Relaxed surfaces of SrCu3Li4F12 (Im-3)

Miller indices refer to the conventional cell with roughly a = 7.5 Å. A slab's termination, or an adsorbate's site, needn't be the most stable one. Unless it was free, the lattice is the bulk crystal's, which may come from another functional.

A (110) slab (6 Cu, 24 F, 8 Li and 2 Sr atoms, net moment 6 μB), relaxed in r2SCAN with the first 16 atoms held:
40
Lattice="6.4164 0 0 -2.1388 6.0495 0 0 0 25.1585" pbc="T T F"
F 2.726 2.609 11.143
Li 1.069 1.512 11.227
Cu 4.278 1.512 11.227
Cu 0 4.537 11.227
Li 3.208 4.537 11.227
F 5.829 0.415 11.312
F 2.07 0.109 12.219
F 4.865 4.062 12.219
F 0.588 2.403 12.939
F 2.208 4.694 12.939
F 4.347 1.464 13.127
Sr 0 0 13.847
Li 3.208 0 13.847
Li -1.069 3.025 13.847
Cu 2.139 3.025 13.847
F -0.069 4.586 14.566
F 0.108 1.677 7.747
F 2.732 5.388 7.747
F 0.158 4.426 8.035
Cu -2.121 6.037 8.575
Li -0.936 3.033 8.683
Sr 2.043 3.092 8.664
Li 1.106 5.92 8.683
F 4.165 1.592 9.286
F 1.595 0.623 9.477
F 4.221 4.338 9.477
F 0.08 2.885 10.302
F 1.584 5.012 10.302
F 2.097 1.369 14.759
F 3.686 3.616 14.759
F -0.483 1.932 15.465
F 2.295 5.861 15.465
Cu 4.36 1.454 16.427
Li 1.271 1.573 16.5
Li 3.219 4.327 16.5
Cu -0.103 4.61 16.522
F -1.607 5.673 16.467
F 1.382 3.56 16.803
F 2.831 0.759 17.28
F 4.506 3.127 17.28

A (310) slab (15 Cu, 60 F, 20 Li and 5 Sr atoms, net moment 15 μB), relaxed in r2SCAN with the first 42 atoms held:
100
Lattice="7.4091 0 0 -3.7045 11.7148 0 0 0 28.579" pbc="T T F"
F -1.284 9.531 11.904
F 1.284 9.531 11.904
F 0 2.74 12.067
F 3.705 6.539 12.386
Cu 0 0 12.632
Sr 3.705 0 12.632
Li -1.852 5.857 12.632
Li 1.852 5.857 12.632
F 0 5.176 12.879
F 3.705 8.975 13.198
F 2.421 2.183 13.36
F 4.988 2.183 13.36
Cu 0 3.514 13.804
Cu 3.705 3.514 13.804
F -1.403 7.435 13.757
F 1.403 7.435 13.757
Li -1.852 9.372 13.804
Li 1.852 9.372 13.804
F -2.301 11.309 13.85
F 2.301 11.309 13.85
F 2.421 4.846 14.247
F 4.988 4.846 14.247
F 0 9.769 14.41
F 0 1.853 14.729
Li 1.852 1.171 14.975
Li 5.557 1.171 14.975
Cu 0 7.029 14.975
Sr 3.705 7.029 14.975
F 3.705 0.49 15.222
F 0 4.289 15.541
F -2.421 9.212 15.703
F 2.421 9.212 15.703
F 2.301 2.749 16.1
F 5.108 2.749 16.1
Li 1.852 4.686 16.147
Li 5.557 4.686 16.147
Cu 0 10.543 16.147
Cu 3.705 10.543 16.147
F -1.403 6.623 16.193
F 1.403 6.623 16.193
F 1.284 0.16 16.59
F 6.125 0.16 16.59
F -0.015 3.703 7.77
Li 1.804 3.474 8.034
F 3.564 2.527 8.092
Li 5.572 3.401 8.061
F 6.178 0.024 8.682
F 1.601 0.2 8.661
F -0.013 6.784 8.798
F 5.083 5.028 8.965
F 2.3 5.06 8.98
Cu 0.054 1.264 9.138
Cu 3.414 1.036 9.19
Li -1.844 6.878 9.18
Li 1.821 6.893 9.185
F 6.078 2.489 9.631
F 1.332 2.56 9.671
F 3.704 7.345 9.719
F -0.025 11.11 10.038
Sr -0.016 4.69 10.185
Cu 3.696 4.703 10.237
Li 2.039 10.738 10.189
Li -2.003 10.659 10.26
F 3.72 9.851 10.549
F 3.716 1.906 10.903
F -1.328 6.926 11.065
F 1.325 6.925 11.063
F 1.402 0.418 11.413
F 6.004 0.413 11.437
Cu 3.702 8.187 11.442
Li 5.546 2.349 11.469
Li 1.859 2.392 11.518
F 2.31 4.328 11.473
F 5.099 4.321 11.457
Cu 0.002 8.191 11.542
F 3.742 5.105 16.788
F -0.013 8.867 17.071
Cu 3.711 2.282 17.336
Li -1.856 8.465 17.286
Li 1.881 8.226 17.39
Sr 0.033 2.305 17.463
F 3.748 7.592 17.566
F 1.169 4.537 18.046
F 0.018 11.245 17.959
Cu 4.627 6.068 18.116
F -1.45 4.685 18.202
Li 1.782 0.051 18.413
Li 5.659 0.052 18.405
F -2.26 9.842 18.433
F 2.314 9.813 18.418
F 2.316 1.854 18.508
F 5.13 1.88 18.5
Cu 0.037 5.903 18.513
F 0.014 0.382 19.013
F -1.426 7.104 19.02
F 1.189 7.266 18.999
Sr 0.046 9.359 19.743
Cu 3.722 9.839 19.779
F -2.158 9.66 20.881
F 2.194 9.735 20.888

A (301) slab (15 Cu, 60 F, 20 Li and 5 Sr atoms, net moment 15 μB), relaxed in r2SCAN with the first 32 atoms held:
100
Lattice="7.4091 0 0 3.7045 11.7148 0 0 0 27.1148" pbc="T T F"
F 7.409 2.909 11.612
F 6.006 10.59 11.62
F 8.812 10.59 11.62
F 3.705 6.783 11.705
Cu 3.705 1.171 12.386
Cu 7.409 1.171 12.386
Li 5.557 7.029 12.386
Li 9.261 7.029 12.386
F 7.409 7.275 13.067
F 2.301 3.468 13.151
F 5.108 3.468 13.151
F 3.705 11.149 13.16
F 4.988 8.644 13.398
F 9.83 8.644 13.398
Cu 3.705 4.686 13.557
Sr 7.409 4.686 13.557
Li 5.557 10.543 13.557
Li 9.261 10.543 13.557
F 2.421 0.728 13.717
F 4.988 0.728 13.717
F 7.409 2.097 14.048
F 2.301 5.904 13.963
F 5.108 5.904 13.963
F 7.409 9.937 13.955
Li 1.852 2.343 14.729
Li 5.557 2.343 14.729
Cu 3.705 8.2 14.729
Cu 7.409 8.2 14.729
F 3.705 2.589 15.41
F 7.409 6.463 15.503
F 5.108 10.497 15.494
F 9.71 10.497 15.494
F 7.299 8.42 8.018
Li 1.798 4.917 8.062
F 3.545 4.901 8.286
F 5.944 1.208 8.415
F 1.441 1.25 8.395
Cu 7.327 10.101 8.695
F 8.559 6.303 8.839
Li 5.568 8.008 8.808
Cu 7.389 2.314 8.885
Li 9.113 8.057 8.891
F 9.222 10.005 8.938
Sr 3.796 2.488 8.985
F 5.837 6.215 9.029
F 5.438 10.025 8.987
F 1.37 3.594 9.215
F 3.625 7.684 9.212
F 3.671 0.098 9.352
F 6.049 3.539 9.359
Li 1.774 0.126 9.911
Li 5.596 0.062 9.922
Cu 3.797 5.905 9.958
Cu 7.278 5.82 10.136
F 7.402 0.218 10.687
F 3.711 4.183 10.786
F 6.023 8.146 10.856
F 8.783 8.145 10.854
F 5.007 1.64 11.084
F 2.415 1.68 11.068
Li 1.836 3.554 11.234
Sr 3.714 9.371 11.157
Li 5.582 3.519 11.262
Cu 7.406 9.348 11.347
F 8.649 5.398 11.404
F 6.082 5.374 11.526
F 6.102 3.991 15.636
F 8.66 3.983 15.787
Li 1.866 5.804 15.841
Li 5.581 5.829 15.839
Sr 3.689 0.061 15.897
Cu 7.397 0.024 15.977
F 5.013 7.739 16.036
F 9.831 7.68 16.056
F 1.439 1.245 16.211
F 5.923 1.234 16.201
F 3.733 5.184 16.351
F 7.439 9.057 16.454
Cu 7.288 3.433 17.007
Li 9.514 9.457 17.038
Li 5.22 9.491 17.052
Cu 3.828 3.431 17.169
F 6.045 5.89 17.817
F 3.605 1.696 17.901
F 3.662 9.194 17.876
Li 1.602 1.132 18.144
F 5.866 3.054 18.13
F 8.844 5.879 18.061
Sr 3.806 6.895 18.116
F 6.072 10.93 18.059
F 8.667 10.94 18.068
F 7.366 0.426 18.192
Li 5.732 1.156 18.169
Cu 7.395 7.05 18.262
F 1.105 2.969 18.369
Cu 7.368 9.779 18.664
F 3.582 4.469 18.837
F 6.083 8.318 18.869
Li 1.849 4.363 19.032
F 8.62 8.339 18.954

A (211) slab (12 Cu, 48 F, 16 Li and 4 Sr atoms, net moment 12 μB), relaxed in r2SCAN with the first 31 atoms held:
80
Lattice="6.4164 0 0 0 10.478 0 0 0 27.0835" pbc="T T F"
F 2.208 8.851 11.238
Li 1.069 0 11.346
Sr 4.278 0 11.346
Li 1.069 5.239 11.346
Cu 4.278 5.239 11.346
F 6.348 1.627 11.455
F 3.69 2.535 11.762
F 5.829 4.331 11.968
F 0.588 6.866 12.383
F 6.348 9.57 12.701
F 2.208 0.72 12.81
Cu 2.139 2.62 12.859
Li 5.347 2.62 12.859
F 2.07 4.519 12.907
Cu 2.139 7.859 12.859
Li 5.347 7.859 12.859
F 4.347 6.147 13.016
F 3.69 8.851 13.334
F 4.865 0.908 13.749
F 0.588 2.704 13.956
F 4.347 3.612 14.262
Cu 0 0 14.371
Li 3.208 0 14.371
Sr 0 5.239 14.371
Li 3.208 5.239 14.371
F 2.07 6.866 14.48
F 5.829 7.774 14.786
F 1.551 9.57 14.993
F 2.726 1.627 15.408
F 2.07 4.331 15.726
F 4.347 5.959 15.835
F 0.633 0.005 7.543
F 2.853 2.977 7.842
F 4.058 6.466 8.23
F 6.389 3.741 8.251
Li 5.453 0.028 8.374
Sr 2.129 5.026 8.373
Cu 2.09 9.99 8.488
Li 5.258 5.154 8.584
F 1.586 7.993 8.658
F 3.848 9.472 8.867
F 4.941 1.534 9.31
Li 3.256 2.491 9.532
Li 3.434 7.641 9.583
F 0.151 6.018 9.681
Cu 6.395 2.643 9.811
F 4.219 4.239 9.773
F 2.25 0.834 9.893
Cu 0.102 7.885 9.877
F 6.34 9.751 9.958
F 1.516 3.601 10.338
F 2.725 6.138 10.686
F 4.907 7.85 10.874
Li 1.107 2.598 15.812
Li 1.043 7.859 15.832
Cu 4.301 2.619 15.866
Cu 4.272 7.835 15.87
F 4.188 9.738 15.911
F 0.044 0.925 16.035
F 5.865 3.564 16.32
F 0.416 6.142 16.677
F 2.733 7.807 16.981
F 0.108 8.814 17.242
Cu 1.926 5.314 17.381
Li 5.322 10.229 17.482
Sr 2.119 10.346 17.454
F 4.348 1.866 17.685
Li 5.194 5.28 17.659
F 1.685 2.435 18.003
F 3.484 4.581 18.031
Cu 6.233 2.314 18.504
F 4.056 9.669 18.629
F 0.104 0.535 18.734
Li 3.261 2.994 18.7
F 5.065 6.909 18.664
Cu 0.354 7.637 18.789
F 5.861 4.014 18.941
Li 3.472 7.963 18.888
F 1.518 6.091 19.065
F 1.751 8.677 19.349

A (100) slab (9 Cu, 36 F, 12 Li and 3 Sr atoms, net moment 9 μB), relaxed in r2SCAN with the first 28 atoms held:
60
Lattice="7.4091 0 0 0 7.4091 0 0 0 26.3943" pbc="T T F"
F 0 2.301 11.285
F 0 5.108 11.285
F 2.421 3.705 11.405
F 4.988 3.705 11.405
Li 1.852 1.852 11.854
Li 5.557 1.852 11.854
Li 1.852 5.557 11.854
Li 5.557 5.557 11.854
F 1.284 0 12.303
F 6.125 0 12.303
F 3.705 1.403 12.422
F 3.705 6.006 12.422
Cu 0 0 13.706
Cu 3.705 0 13.706
F 1.403 2.421 13.706
F 6.006 2.421 13.706
Cu 0 3.705 13.706
Sr 3.705 3.705 13.706
F 1.403 4.988 13.706
F 6.006 4.988 13.706
F 3.705 1.403 14.99
F 3.705 6.006 14.99
F 1.284 0 15.109
F 6.125 0 15.109
Li 1.852 1.852 15.558
Li 5.557 1.852 15.558
Li 1.852 5.557 15.558
Li 5.557 5.557 15.558
F 1.585 0 7.927
F 5.824 0 7.927
Li 1.779 1.828 8.278
Li 5.63 1.828 8.278
Li 1.779 5.581 8.277
Li 5.63 5.581 8.277
F 2.395 3.704 8.595
F 5.014 3.704 8.595
F 0 2.295 8.703
F 0 5.114 8.702
Sr 0 0 9.924
F 2.355 1.326 10.049
F 5.055 1.326 10.049
Cu 0 3.705 10.001
Cu 3.705 3.704 9.984
F 2.354 6.081 10.048
F 5.055 6.081 10.048
Cu 3.705 7.408 10.099
F 2.413 3.687 16.014
F 4.996 3.687 16.014
F 0 2.272 16.122
F 0 5.052 16.13
Cu 3.705 2.84 17.046
F 2.277 6.247 17.392
F 5.132 6.247 17.392
Cu 3.705 7.401 17.415
F 2.443 1.468 17.5
F 4.966 1.468 17.5
Cu 0 3.643 17.494
Sr 0 7.29 17.598
F 0 2.162 18.644
F 0 5.066 18.684
